Relaxed structures from a DFT study of the C40 VSi2(0001) / 7 atomic planes of N-terminated rock-salt TiN(111) / C40 VSi2(0001) junction

They can include metastable forms and reference structures, such as a clean host or a free molecule. Learned potentials proposed many of the starting structures, and made any amorphous part.

The stack (N28Si58Ti21V29), relaxed in r2SCAN under constraints:
136
Lattice="7.8698 0 0 -3.9349 6.8154 0 0 0 41" pbc="T T F"
V 1.967 1.136 6.5
Si 4.575 1.108 6.5
Si -0.64 1.164 6.5
V -1.967 3.408 6.5
Si 0.64 3.38 6.5
Si 3.295 3.435 6.5
Si -0.64 5.707 6.5
V 1.967 5.68 6.5
Si 4.575 5.652 6.5
Si 3.295 1.108 8.607
V 5.902 1.136 8.607
Si 0.64 1.164 8.607
Si -0.64 3.38 8.607
V 1.967 3.408 8.607
Si 4.575 3.435 8.607
V -1.967 5.68 8.607
Si 0.64 5.707 8.607
Si 3.295 5.652 8.607
Si 2.65 0.008 10.723
Si -1.285 2.286 10.695
Si 1.285 2.265 10.725
V 3.929 2.282 10.693
V 0.001 4.544 10.719
Si 2.658 4.544 10.719
Si 5.214 4.543 10.716
Si 1.283 6.802 10.697
V 3.94 6.805 10.695
Si -0.629 1.161 12.747
Si 4.569 1.115 12.751
V -1.946 3.406 12.82
Si 0.683 3.381 12.847
Si 3.28 3.435 12.849
Si -0.673 5.709 12.839
V 1.947 5.684 12.818
Si 4.582 5.652 12.835
V 1.97 1.142 12.871
V 5.905 1.13 14.8
Si 0.554 0.938 14.925
Si 3.391 1.332 14.932
Si 4.705 3.469 14.93
Si 3.178 5.602 14.922
Si -0.52 3.305 14.951
Si 0.492 5.804 14.956
V -1.959 5.635 15.065
V 1.952 3.449 15.161
N 0.939 0.187 16.532
N 5.288 4.089 16.538
N 3.021 2.061 16.559
N 0.27 3.151 16.602
N 2.565 5.011 16.553
N -0.308 5.927 16.586
N 5.869 1.147 16.725
Ti 1.369 1.796 17.721
Ti -1.425 2.748 17.705
Ti 3.638 3.691 17.725
Ti 0.861 4.731 17.743
Ti 3.058 6.664 17.686
Ti 4.216 0.809 17.768
Ti -1.986 5.678 17.781
N 2.517 0.484 18.979
N -0.293 1.453 18.954
N 4.77 2.447 18.98
N 1.957 3.397 18.957
N -0.857 4.385 18.978
N 4.214 5.357 18.96
N 1.386 6.317 18.975
Ti 0.837 0.17 20.218
Ti 5.895 1.114 20.152
Ti 3.077 2.096 20.214
Ti 0.255 3.086 20.211
Ti 5.331 4.056 20.224
Ti 2.555 5.029 20.165
Ti -0.294 6.01 20.239
N 1.396 1.771 21.426
N -1.403 2.775 21.414
N 3.64 3.719 21.426
N 0.83 4.691 21.431
N -1.972 5.696 21.442
N 3.052 6.648 21.403
N 4.208 0.831 21.463
Ti -0.28 1.451 22.56
Ti 4.845 2.496 22.605
Ti 1.907 3.384 22.612
Ti 4.185 5.387 22.605
Ti 1.391 6.293 22.599
Ti 2.453 0.48 22.715
Ti -0.906 4.44 22.734
N 0.231 3.043 23.688
N 2.586 4.888 23.835
N 5.222 4.069 23.875
N -0.221 6.157 23.911
N 0.701 0.157 23.962
N 5.875 1.017 24.043
N 3.287 2.159 24.018
Si 3.677 3.783 24.824
Si 4.19 0.892 24.938
V -1.825 5.549 24.985
Si 7.349 0.759 25.135
V 1.294 5.471 25.233
Si -0.094 3.411 25.34
Si -1.549 4.252 27.107
Si -2.761 6.623 27.074
Si 2.426 6.571 27.127
V -0.209 1.956 27.234
Si 2.45 2.014 27.175
Si 5.039 2.076 27.176
Si 1.171 4.137 27.201
V 3.722 4.266 27.18
V -0.139 6.661 27.156
V 3.754 6.547 29.247
Si 1.145 1.978 29.282
V 3.74 2.02 29.314
Si 6.347 2.05 29.286
V -0.205 4.289 29.276
Si 2.435 4.311 29.281
Si 5.063 4.26 29.261
Si 1.113 6.539 29.271
Si -1.513 6.579 29.252
Si 0.494 0.881 31.376
Si 3.054 0.881 31.376
V 5.709 0.881 31.376
Si -0.881 3.153 31.376
V 1.774 3.153 31.376
Si 4.429 3.153 31.376
V -2.161 5.425 31.376
Si 0.494 5.425 31.376
Si 3.054 5.425 31.376
V -0.194 2.017 33.483
Si 2.414 1.989 33.483
Si 5.069 2.045 33.483
Si -1.521 4.261 33.483
Si 1.134 4.317 33.483
V 3.741 4.289 33.483
Si 2.414 6.533 33.483
Si -2.801 6.588 33.483
V -0.194 6.561 33.483

The stack (N28Si58Ti21V29), relaxed in r2SCAN under constraints:
136
Lattice="7.8698 0 0 -3.9349 6.8154 0 0 0 41" pbc="T T F"
V 1.967 1.136 6.5
Si 4.575 1.108 6.5
Si -0.64 1.164 6.5
V -1.967 3.408 6.5
Si 0.64 3.38 6.5
Si 3.295 3.435 6.5
Si -0.64 5.707 6.5
V 1.967 5.68 6.5
Si 4.575 5.652 6.5
Si 3.295 1.108 8.607
V 5.902 1.136 8.607
Si 0.64 1.164 8.607
Si -0.64 3.38 8.607
V 1.967 3.408 8.607
Si 4.575 3.435 8.607
V -1.967 5.68 8.607
Si 0.64 5.707 8.607
Si 3.295 5.652 8.607
Si 2.65 0.009 10.723
Si -1.283 2.285 10.695
Si 1.287 2.264 10.725
V 3.931 2.282 10.692
V 0.001 4.543 10.718
Si 2.659 4.543 10.718
Si 5.215 4.542 10.715
Si 1.283 6.802 10.696
V 3.94 6.804 10.695
Si 4.569 1.114 12.749
Si -0.627 1.161 12.746
V -1.945 3.404 12.818
Si 0.685 3.38 12.847
Si 3.282 3.434 12.849
Si -0.673 5.708 12.838
V 1.947 5.684 12.815
Si 4.583 5.651 12.832
V 1.971 1.141 12.874
V 5.906 1.127 14.792
Si 0.553 0.932 14.925
Si 3.395 1.338 14.933
Si -0.522 3.306 14.947
Si 4.71 3.467 14.932
Si 3.18 5.603 14.915
Si 0.493 5.808 14.951
V -1.958 5.631 15.063
V 1.951 3.454 15.164
N 0.94 0.187 16.534
N 5.297 4.089 16.539
N 3.023 2.06 16.56
N 0.264 3.147 16.597
N 2.572 5.013 16.552
N -0.307 5.928 16.581
N 5.878 1.142 16.728
Ti 1.374 1.808 17.714
Ti -1.438 2.744 17.707
Ti 3.642 3.7 17.74
Ti 0.868 4.721 17.728
Ti 3.068 6.658 17.674
Ti 4.219 0.791 17.76
Ti -1.975 5.684 17.782
N 2.515 0.478 18.978
N -0.283 1.446 18.957
N 4.78 2.45 18.965
N 1.955 3.398 18.951
N -0.858 4.373 18.985
N 4.215 5.362 18.965
N 1.392 6.329 18.967
Ti 0.836 0.166 20.238
Ti 5.896 1.14 20.163
Ti 3.093 2.092 20.155
Ti 0.278 3.093 20.199
Ti 2.53 5.035 20.151
Ti -0.288 5.984 20.243
Ti 5.313 4.062 20.258
N 4.197 0.784 21.419
N 1.383 1.782 21.432
N -1.423 2.772 21.426
N 3.65 3.737 21.429
N 0.823 4.705 21.434
N -1.969 5.671 21.45
N 3.115 6.662 21.425
Ti 1.98 3.411 22.487
Ti 1.451 6.34 22.533
Ti 2.48 0.456 22.623
Ti 4.782 2.364 22.599
Ti -0.402 1.48 22.677
Ti -0.933 4.371 22.711
Ti 4.275 5.402 22.704
N 5.227 3.958 23.85
N 0.87 0.305 23.853
N -0.096 5.919 23.906
N 5.697 1.07 23.967
N 2.965 2.208 23.956
N 0.405 3.155 24.043
N 2.59 4.897 24.073
Si 1.379 1.746 24.855
Si 3.778 3.645 24.876
Si 0.964 4.684 24.926
V 7.107 0.05 25.023
V -1.44 2.642 25.043
Si 4.479 0.296 25.096
Si 3.408 1.203 27.01
Si 2.154 3.462 27.025
V 0.829 1.234 27.109
Si 6.123 1.211 27.08
V 4.762 3.437 27.112
Si -0.478 3.638 27.084
V 0.923 5.748 27.111
Si 3.553 5.672 27.102
Si -1.839 5.78 27.084
Si 2.161 1.196 29.198
V 4.771 1.225 29.165
Si -0.467 1.252 29.188
Si -1.775 3.477 29.195
V 0.845 3.505 29.19
Si 3.45 3.524 29.186
Si 2.184 5.729 29.192
V -3.084 5.77 29.245
Si -0.483 5.798 29.18
Si 1.535 0.087 31.298
Si 4.094 0.087 31.298
V 6.75 0.087 31.298
Si 0.16 2.359 31.298
V 2.815 2.359 31.298
Si 5.47 2.359 31.298
V -1.12 4.631 31.298
Si 1.535 4.631 31.298
Si 4.094 4.631 31.298
V 0.847 1.223 33.404
Si 3.455 1.195 33.404
Si 6.11 1.251 33.404
Si -0.48 3.467 33.404
Si 2.175 3.523 33.404
V 4.782 3.495 33.404
Si 3.455 5.739 33.404
Si -1.76 5.794 33.404
V 0.847 5.767 33.404

The stack (N28Si56Ti21V28), relaxed in r2SCAN under constraints:
133
Lattice="7.8698 0 0 -3.9349 6.8154 0 0 0 41" pbc="T T F"
V 1.967 1.136 6.5
Si 4.575 1.108 6.5
Si -0.64 1.164 6.5
V -1.967 3.408 6.5
Si 0.64 3.38 6.5
Si 3.295 3.435 6.5
Si -0.64 5.707 6.5
V 1.967 5.68 6.5
Si 4.575 5.652 6.5
Si 3.295 1.108 8.607
V 5.902 1.136 8.607
Si 0.64 1.164 8.607
Si -0.64 3.38 8.607
V 1.967 3.408 8.607
Si 4.575 3.435 8.607
V -1.967 5.68 8.607
Si 0.64 5.707 8.607
Si 3.295 5.652 8.607
Si 2.643 0.016 10.721
Si 5.21 0.005 10.696
Si -1.288 2.283 10.697
Si 1.29 2.273 10.74
V 3.939 2.263 10.68
V 0.004 4.549 10.74
Si 2.672 4.53 10.689
Si 5.219 4.537 10.709
V -3.924 6.81 10.73
V 1.944 5.619 12.713
V 1.985 1.171 12.831
Si 7.114 1.154 12.806
V 5.888 3.345 12.787
Si 3.36 3.408 12.77
Si 4.568 1.129 12.852
Si 0.646 3.418 12.873
Si -3.192 5.659 12.872
Si -0.664 5.702 12.9
Si 3.191 6.425 14.571
V 2.115 3.994 14.848
V 0.105 2.104 14.938
Si 2.754 1.156 15.105
Si 5.228 3.067 15.085
Si -0.663 5.101 15.143
N 3.527 2.703 15.869
N 0.446 3.938 15.964
N -2.181 4.638 16.029
N -0.213 6.662 15.989
N 6.179 1.937 16.113
N 2.842 5.652 16.093
N 1.269 0.937 16.16
Ti 7.337 0.557 17.202
Ti 1.651 2.596 17.278
Ti 3.973 4.46 17.327
Ti 1.146 5.42 17.318
Ti 4.58 1.485 17.366
Ti -1.067 3.453 17.4
Ti -1.75 6.453 17.402
N 5.656 0.219 18.518
N 2.838 1.226 18.518
N 0.052 2.158 18.523
N 5.083 3.125 18.524
N 2.286 4.136 18.516
N -0.554 5.127 18.535
N -3.385 6.065 18.538
Ti 6.224 1.852 19.734
Ti -2.234 4.735 19.747
Ti 2.828 5.753 19.72
Ti 1.152 0.881 19.764
Ti 3.398 2.823 19.767
Ti 0.598 3.825 19.781
Ti 0.006 6.704 19.807
N 7.332 0.538 20.993
N 4.506 1.512 20.989
N 1.711 2.522 21.014
N -1.116 3.461 20.965
N 3.948 4.462 21.01
N 1.162 5.408 20.999
N -1.657 6.416 20.972
Ti -0.55 5.096 22.129
Ti 5.58 0.211 22.169
Ti -0.004 2.211 22.179
Ti 5.096 3.109 22.166
Ti -3.262 6.109 22.173
Ti 2.781 1.259 22.302
Ti 2.212 4.117 22.28
N -0.008 6.681 23.261
N 1.036 0.885 23.429
N 6.275 1.708 23.398
N 3.467 2.983 23.477
N 0.452 3.784 23.524
N -2.241 4.676 23.591
N 3.04 5.785 23.579
Si 7.364 0.589 24.382
Si 3.945 4.516 24.5
V 1.865 2.356 24.554
Si -0.777 4.382 24.696
V 4.954 2.256 24.785
Si 3.564 0.212 24.91
Si 0.909 3.426 26.635
V -0.48 1.067 26.742
Si 2.116 1.057 26.674
Si -1.779 3.37 26.677
V 3.529 3.461 26.72
Si 2.184 5.631 26.738
Si -3.096 5.693 26.739
Si 4.837 0.938 26.765
V -0.475 5.572 26.798
Si 0.859 1.061 28.825
V 3.462 1.09 28.84
Si 6.102 1.112 28.844
V -0.449 3.349 28.807
Si 4.783 3.34 28.831
Si 2.155 3.38 28.815
Si 0.879 5.595 28.845
Si -1.79 5.665 28.849
V 3.473 5.636 28.877
Si -1.149 2.226 30.939
V 1.506 2.226 30.939
Si 4.162 2.226 30.939
V -2.428 4.498 30.939
Si 0.227 4.498 30.939
Si 2.786 4.498 30.939
Si -3.708 6.769 30.939
Si -1.149 6.769 30.939
V 1.506 6.769 30.939
V -0.461 1.09 33.046
Si 2.146 1.062 33.046
Si 4.802 1.118 33.046
Si -1.789 3.334 33.046
Si 0.867 3.389 33.046
V 3.474 3.362 33.046
V -0.461 5.634 33.046
Si 2.146 5.606 33.046
Si -3.068 5.661 33.046

The stack (N28Si60Ti21V30), relaxed in r2SCAN under constraints:
139
Lattice="7.8698 0 0 -3.9349 6.8154 0 0 0 41" pbc="T T F"
V 1.967 1.136 6.5
Si 4.575 1.108 6.5
Si -0.64 1.164 6.5
V -1.967 3.408 6.5
Si 0.64 3.38 6.5
Si 3.295 3.435 6.5
Si -0.64 5.707 6.5
V 1.967 5.68 6.5
Si 4.575 5.652 6.5
Si 3.295 1.108 8.607
V 5.902 1.136 8.607
Si 0.64 1.164 8.607
Si -0.64 3.38 8.607
V 1.967 3.408 8.607
Si 4.575 3.435 8.607
V -1.967 5.68 8.607
Si 0.64 5.707 8.607
Si 3.295 5.652 8.607
Si 2.65 0.009 10.723
Si -1.285 2.286 10.695
Si 1.286 2.264 10.725
V 3.93 2.282 10.692
V 0.001 4.544 10.719
Si 2.658 4.543 10.718
Si 5.214 4.542 10.715
Si 1.283 6.803 10.696
V 3.94 6.805 10.695
Si 4.569 1.113 12.75
Si -0.628 1.161 12.747
V -1.947 3.405 12.818
Si 0.684 3.38 12.848
Si 3.28 3.435 12.848
Si -0.673 5.709 12.84
V 1.947 5.685 12.813
Si 4.582 5.651 12.833
V 1.969 1.14 12.872
V 5.905 1.129 14.797
Si 0.553 0.934 14.926
Si 3.393 1.339 14.931
Si -0.523 3.305 14.947
Si 4.707 3.468 14.931
Si 3.176 5.603 14.916
Si 0.494 5.811 14.955
V -1.959 5.631 15.062
V 1.95 3.453 15.161
N 0.937 0.184 16.532
N 5.294 4.089 16.535
N 3.022 2.061 16.56
N 0.265 3.149 16.594
N 2.565 5.012 16.551
N -0.308 5.929 16.582
N 5.869 1.138 16.73
Ti 1.38 1.802 17.72
Ti -1.431 2.746 17.703
Ti 3.637 3.708 17.739
Ti 0.86 4.71 17.742
Ti 3.064 6.659 17.672
Ti 4.21 0.795 17.763
Ti -1.979 5.674 17.773
N 2.515 0.481 18.975
N -0.289 1.442 18.954
N 4.775 2.44 18.966
N 1.952 3.398 18.951
N -0.859 4.377 18.98
N 4.204 5.358 18.967
N 1.389 6.333 18.969
Ti 0.837 0.156 20.207
Ti 5.897 1.134 20.193
Ti 3.075 2.112 20.168
Ti 0.265 3.083 20.174
Ti 5.328 4.051 20.219
Ti 2.519 5.026 20.162
Ti -0.294 5.998 20.237
N 4.203 0.818 21.422
N 1.388 1.779 21.412
N -1.404 2.754 21.426
N 3.636 3.731 21.412
N 0.839 4.703 21.42
N -1.981 5.678 21.437
N 3.068 6.645 21.426
Ti 4.765 2.416 22.638
Ti 1.956 3.402 22.615
Ti 2.535 0.468 22.664
Ti -0.313 1.466 22.68
Ti -0.883 4.375 22.653
Ti 4.214 5.373 22.651
Ti 1.388 6.331 22.699
N 5.894 1.136 23.657
N 0.876 0.186 23.796
N 3.012 2.093 23.816
N 5.249 4.095 23.823
N 2.588 4.953 23.842
N -0.271 5.954 23.845
N 0.276 3.128 23.857
V -1.925 5.697 25.229
V 1.909 3.379 25.331
Si 0.63 0.966 25.441
Si 3.299 1.327 25.438
Si 4.822 3.413 25.449
Si -0.558 3.328 25.464
Si 0.544 5.715 25.484
Si 3.026 5.654 25.45
V 5.888 1.126 25.587
Si -1.328 4.532 27.541
V 3.939 4.543 27.504
Si -2.592 6.803 27.545
V 3.927 0.02 27.579
V 0.009 2.246 27.577
Si 2.586 2.262 27.552
Si 5.258 2.291 27.636
Si 1.329 4.56 27.563
Si 2.619 6.784 27.641
Si 2.602 0.025 29.678
Si 1.328 2.236 29.68
Si -1.311 2.298 29.689
V 3.927 2.268 29.688
V -0.001 4.537 29.685
Si 5.257 4.511 29.657
Si 2.62 4.566 29.662
V -3.927 6.808 29.694
Si 1.311 6.777 29.689
Si 0.687 1.131 31.783
Si 3.247 1.131 31.783
V 5.902 1.131 31.783
Si -0.688 3.402 31.783
V 1.967 3.402 31.783
Si 4.622 3.402 31.783
V -1.968 5.674 31.783
Si 0.687 5.674 31.783
Si 3.247 5.674 31.783
Si 1.327 0.022 33.89
Si 2.607 2.239 33.89
V 0 2.266 33.89
Si 5.262 2.294 33.89
Si -1.328 4.511 33.89
V 3.935 4.538 33.89
Si 1.327 4.566 33.89
V 0 6.81 33.89
Si 2.607 6.782 33.89

The stack (N28Si58Ti21V29, net moment 13.3 μB), relaxed in r2SCAN under constraints:
136
Lattice="7.8698 0 0 -3.9349 6.8154 0 0 0 41" pbc="T T F"
V 1.967 1.136 6.5
Si 4.575 1.108 6.5
Si -0.64 1.164 6.5
V -1.967 3.408 6.5
Si 0.64 3.38 6.5
Si 3.295 3.435 6.5
Si -0.64 5.707 6.5
V 1.967 5.68 6.5
Si 4.575 5.652 6.5
Si 3.295 1.108 8.607
V 5.902 1.136 8.607
Si 0.64 1.164 8.607
Si -0.64 3.38 8.607
V 1.967 3.408 8.607
Si 4.575 3.435 8.607
V -1.967 5.68 8.607
Si 0.64 5.707 8.607
Si 3.295 5.652 8.607
Si 2.651 0.009 10.728
Si -1.284 2.284 10.7
Si 1.285 2.265 10.73
V 3.931 2.281 10.694
V 0.001 4.543 10.722
Si 2.659 4.541 10.723
Si 5.213 4.545 10.721
Si 1.284 6.801 10.702
V 3.939 6.805 10.697
Si 4.57 1.116 12.755
Si -0.629 1.16 12.753
V -1.946 3.409 12.823
Si -0.677 5.706 12.846
V 1.944 5.678 12.826
Si 4.579 5.651 12.841
V 1.971 1.144 12.885
Si 0.684 3.383 12.854
Si 3.281 3.433 12.855
V 5.908 1.131 14.807
Si 0.552 0.934 14.933
Si 3.398 1.338 14.94
Si 4.709 3.467 14.937
Si 3.175 5.61 14.93
Si -0.525 3.296 14.958
Si 0.486 5.825 14.96
V -1.959 5.637 15.076
V 1.954 3.443 15.181
N 0.942 0.189 16.541
N 5.289 4.091 16.546
N 3.022 2.061 16.57
N 0.27 3.153 16.609
N 2.568 5.008 16.561
N -0.305 5.928 16.595
N 5.867 1.148 16.738
Ti 1.371 1.799 17.732
Ti -1.424 2.747 17.716
Ti 3.647 3.696 17.741
Ti 3.059 6.663 17.69
Ti 4.217 0.808 17.778
Ti 0.861 4.732 17.756
Ti -1.984 5.681 17.788
N 2.516 0.485 18.987
N -0.292 1.455 18.964
N 4.77 2.448 18.99
N 1.958 3.398 18.966
N -0.855 4.385 18.986
N 4.212 5.359 18.968
N 1.391 6.322 18.985
Ti 0.839 0.168 20.234
Ti 5.896 1.122 20.164
Ti 3.075 2.096 20.22
Ti 0.256 3.087 20.228
Ti 5.334 4.061 20.232
Ti 2.551 5.028 20.177
Ti -0.294 6.013 20.247
N 1.392 1.777 21.436
N -1.402 2.769 21.427
N 3.647 3.717 21.435
N 0.834 4.69 21.439
N -1.974 5.702 21.448
N 3.055 6.651 21.416
N 4.21 0.83 21.473
Ti -0.272 1.451 22.586
Ti 4.836 2.49 22.606
Ti 1.909 3.38 22.631
Ti 4.193 5.389 22.617
Ti 1.392 6.291 22.604
Ti 2.458 0.491 22.711
Ti -0.908 4.434 22.7
N 0.226 3.068 23.714
N 2.61 4.876 23.835
N 5.235 4.069 23.868
N -0.228 6.137 23.906
N 0.701 0.167 23.967
N 3.294 2.161 24.035
N 5.864 0.947 24.112
Si 3.704 3.788 24.834
Si 4.153 0.881 24.967
V -1.84 5.576 25.029
Si 7.37 0.749 25.174
V 1.365 5.529 25.236
Si -0.082 3.42 25.372
Si -1.536 4.264 27.139
Si -2.756 6.657 27.123
Si 2.469 2.045 27.21
Si 5.048 2.097 27.206
Si 1.196 4.175 27.211
V 3.747 4.297 27.202
Si 2.439 6.607 27.182
V -0.142 6.704 27.203
V -0.194 1.983 27.266
Si 1.164 2.016 29.316
Si 6.359 2.084 29.317
V -0.185 4.325 29.297
Si 2.448 4.347 29.308
Si 5.079 4.296 29.292
Si -1.499 6.615 29.286
Si 1.131 6.572 29.307
V 3.765 6.583 29.291
V 3.757 2.055 29.353
Si 0.51 0.916 31.413
Si 3.069 0.916 31.413
V 5.724 0.916 31.413
Si -0.866 3.188 31.413
V 1.789 3.188 31.413
Si 4.445 3.188 31.413
V -2.145 5.459 31.413
Si 0.51 5.459 31.413
Si 3.069 5.459 31.413
Si 2.429 2.024 33.52
V -0.178 2.052 33.52
Si 5.084 2.079 33.52
Si -1.506 4.296 33.52
V 3.757 4.323 33.52
Si 1.15 4.351 33.52
Si -2.785 6.623 33.52
V -0.178 6.595 33.52
Si 2.429 6.568 33.52

The stack (N28Si56Ti21V28, net moment 11.7 μB), relaxed in r2SCAN under constraints:
133
Lattice="7.8698 0 0 -3.9349 6.8154 0 0 0 41" pbc="T T F"
V 1.967 1.136 6.5
Si 4.575 1.108 6.5
Si -0.64 1.164 6.5
V -1.967 3.408 6.5
Si 0.64 3.38 6.5
Si 3.295 3.435 6.5
Si -0.64 5.707 6.5
V 1.967 5.68 6.5
Si 4.575 5.652 6.5
Si 3.295 1.108 8.607
V 5.902 1.136 8.607
Si 0.64 1.164 8.607
Si -0.64 3.38 8.607
V 1.967 3.408 8.607
Si 4.575 3.435 8.607
V -1.967 5.68 8.607
Si 0.64 5.707 8.607
Si 3.295 5.652 8.607
Si 2.642 0.014 10.731
Si 5.208 0.009 10.699
Si -1.285 2.283 10.703
Si 1.286 2.275 10.75
V 3.939 2.263 10.675
Si 2.67 4.53 10.69
Si 5.218 4.539 10.715
V 0.005 4.552 10.744
V -3.926 6.809 10.736
V 1.94 5.628 12.71
V 1.996 1.178 12.844
Si 7.106 1.151 12.808
V 5.886 3.345 12.793
Si 3.365 3.401 12.762
Si 4.561 1.136 12.852
Si 0.636 3.418 12.877
Si -3.175 5.657 12.887
Si -0.663 5.701 12.928
Si 3.212 6.419 14.584
V 2.129 3.998 14.841
V 0.064 2.111 14.955
Si 2.767 1.166 15.134
Si 5.232 3.087 15.111
Si -0.626 5.106 15.176
N 3.541 2.711 15.899
N 0.469 3.943 16.025
N -0.193 6.674 16.018
N -2.158 4.654 16.057
N 2.86 5.67 16.122
N 1.29 0.974 16.198
N 6.181 1.954 16.151
Ti 7.359 0.579 17.229
Ti 4.593 1.495 17.394
Ti 1.67 2.597 17.36
Ti -1.065 3.472 17.443
Ti 3.993 4.483 17.359
Ti 1.165 5.456 17.352
Ti -1.734 6.451 17.432
N 2.299 4.157 18.547
N 5.673 0.241 18.553
N 2.851 1.244 18.55
N 0.061 2.177 18.557
N 5.091 3.146 18.562
N -0.534 5.145 18.569
N -3.373 6.087 18.569
Ti 2.839 5.767 19.739
Ti 1.165 0.899 19.793
Ti 6.238 1.87 19.76
Ti 3.415 2.852 19.807
Ti 0.612 3.841 19.818
Ti -2.218 4.767 19.792
Ti 0.015 6.73 19.848
N 7.351 0.553 21.028
N 4.526 1.533 21.02
N 1.724 2.546 21.041
N -1.1 3.482 21.003
N 3.961 4.483 21.045
N 1.171 5.435 21.032
N -1.644 6.432 21.011
Ti 5.598 0.233 22.212
Ti 0.022 2.24 22.218
Ti 5.108 3.125 22.196
Ti -0.528 5.115 22.18
Ti -3.256 6.119 22.2
Ti 2.792 1.268 22.29
Ti 2.232 4.151 22.299
N 0.001 6.725 23.307
N 1.063 0.907 23.446
N 6.314 1.72 23.422
N 3.476 2.983 23.492
N 0.466 3.819 23.553
N 3.059 5.812 23.621
N -2.235 4.637 23.674
Si 7.407 0.62 24.417
V 1.867 2.408 24.618
Si 3.921 4.529 24.551
V 5.044 2.339 24.819
Si -0.74 4.404 24.757
Si 3.605 0.249 24.964
Si 2.154 1.095 26.727
Si 0.938 3.489 26.704
Si 4.886 1.002 26.802
V -0.433 1.125 26.786
Si -1.742 3.432 26.755
V 3.55 3.532 26.787
Si -3.065 5.741 26.794
Si 2.228 5.69 26.796
V -0.439 5.627 26.853
Si 0.899 1.125 28.877
V 3.505 1.154 28.884
Si 6.139 1.177 28.894
V -0.414 3.413 28.872
Si 2.192 3.444 28.87
Si 4.823 3.401 28.889
Si -1.755 5.729 28.903
Si 0.92 5.661 28.9
V 3.514 5.7 28.939
Si 0.266 0.017 30.997
Si 2.826 0.017 30.997
V 5.481 0.017 30.997
Si -1.109 2.289 30.997
V 1.546 2.289 30.997
Si 4.201 2.289 30.997
V -2.389 4.561 30.997
Si 0.266 4.561 30.997
Si 2.826 4.561 30.997
Si 2.186 1.125 33.103
V -0.421 1.153 33.103
Si 4.841 1.181 33.103
Si -1.749 3.397 33.103
V 3.513 3.425 33.103
Si 0.906 3.453 33.103
Si -3.029 5.724 33.103
V -0.421 5.697 33.103
Si 2.186 5.669 33.103

One of the parted halves (N28Si28Ti21V14), relaxed in r2SCAN with the first 18 atoms held:
91
Lattice="7.8698 0 0 -3.9349 6.8154 0 0 0 41" pbc="T T F"
V 1.967 1.136 6.5
Si 4.575 1.108 6.5
Si -0.64 1.164 6.5
V -1.967 3.408 6.5
Si 0.64 3.38 6.5
Si 3.295 3.435 6.5
Si -0.64 5.707 6.5
V 1.967 5.68 6.5
Si 4.575 5.652 6.5
Si 3.295 1.108 8.607
V 5.902 1.136 8.607
Si 0.64 1.164 8.607
Si -0.64 3.38 8.607
V 1.967 3.408 8.607
Si 4.575 3.435 8.607
V -1.967 5.68 8.607
Si 0.64 5.707 8.607
Si 3.295 5.652 8.607
Si 2.642 0.015 10.72
Si 5.209 0.005 10.697
Si -1.287 2.282 10.698
Si 1.291 2.273 10.738
V 3.94 2.263 10.677
V 0.004 4.55 10.739
Si 2.671 4.533 10.688
Si 5.219 4.537 10.709
V -3.923 6.81 10.735
V 1.941 5.619 12.713
Si 4.564 1.131 12.849
Si 7.106 1.149 12.813
V 1.987 1.176 12.83
V 5.892 3.346 12.788
Si 3.36 3.407 12.764
Si 0.648 3.42 12.868
Si -3.187 5.655 12.875
Si -0.659 5.706 12.9
Si 3.197 6.418 14.573
V 2.116 3.983 14.838
V 0.125 2.104 14.927
Si 2.745 1.16 15.105
Si 5.24 3.066 15.087
Si -0.653 5.105 15.144
N 3.529 2.707 15.862
N 0.46 3.94 15.96
N -2.171 4.638 16.029
N -0.215 6.668 15.986
N 6.187 1.938 16.114
N 2.853 5.666 16.098
N 1.258 0.937 16.164
Ti 7.327 0.565 17.248
Ti 1.678 2.582 17.31
Ti 3.978 4.45 17.319
Ti 1.151 5.442 17.329
Ti 4.58 1.489 17.355
Ti -1.048 3.455 17.392
Ti -1.752 6.447 17.4
N 5.655 0.227 18.53
N 2.84 1.217 18.537
N 0.045 2.164 18.547
N 5.098 3.14 18.538
N 2.282 4.142 18.526
N -3.375 6.065 18.542
N -0.551 5.122 18.552
Ti 2.845 5.761 19.729
Ti 1.137 0.878 19.788
Ti 6.196 1.845 19.768
Ti 3.388 2.823 19.768
Ti 0.609 3.809 19.799
Ti -2.226 4.748 19.813
Ti 0.033 6.703 19.814
N 7.338 0.557 20.924
N 4.516 1.527 20.908
N 1.709 2.508 20.915
N -1.092 3.479 20.918
N 3.961 4.443 20.902
N 1.138 5.428 20.916
N -1.663 6.398 20.914
Ti 2.271 4.126 22.45
Ti -3.353 6.08 22.448
Ti 5.648 0.234 22.45
Ti 2.834 1.205 22.459
Ti 0.021 2.179 22.451
Ti 5.081 3.154 22.456
Ti -0.539 5.1 22.469
N 1.147 0.881 23.224
N 6.205 1.856 23.222
N 3.395 2.83 23.222
N 0.59 3.801 23.226
N -2.23 4.777 23.223
N 2.833 5.749 23.217
N 0.025 6.726 23.227
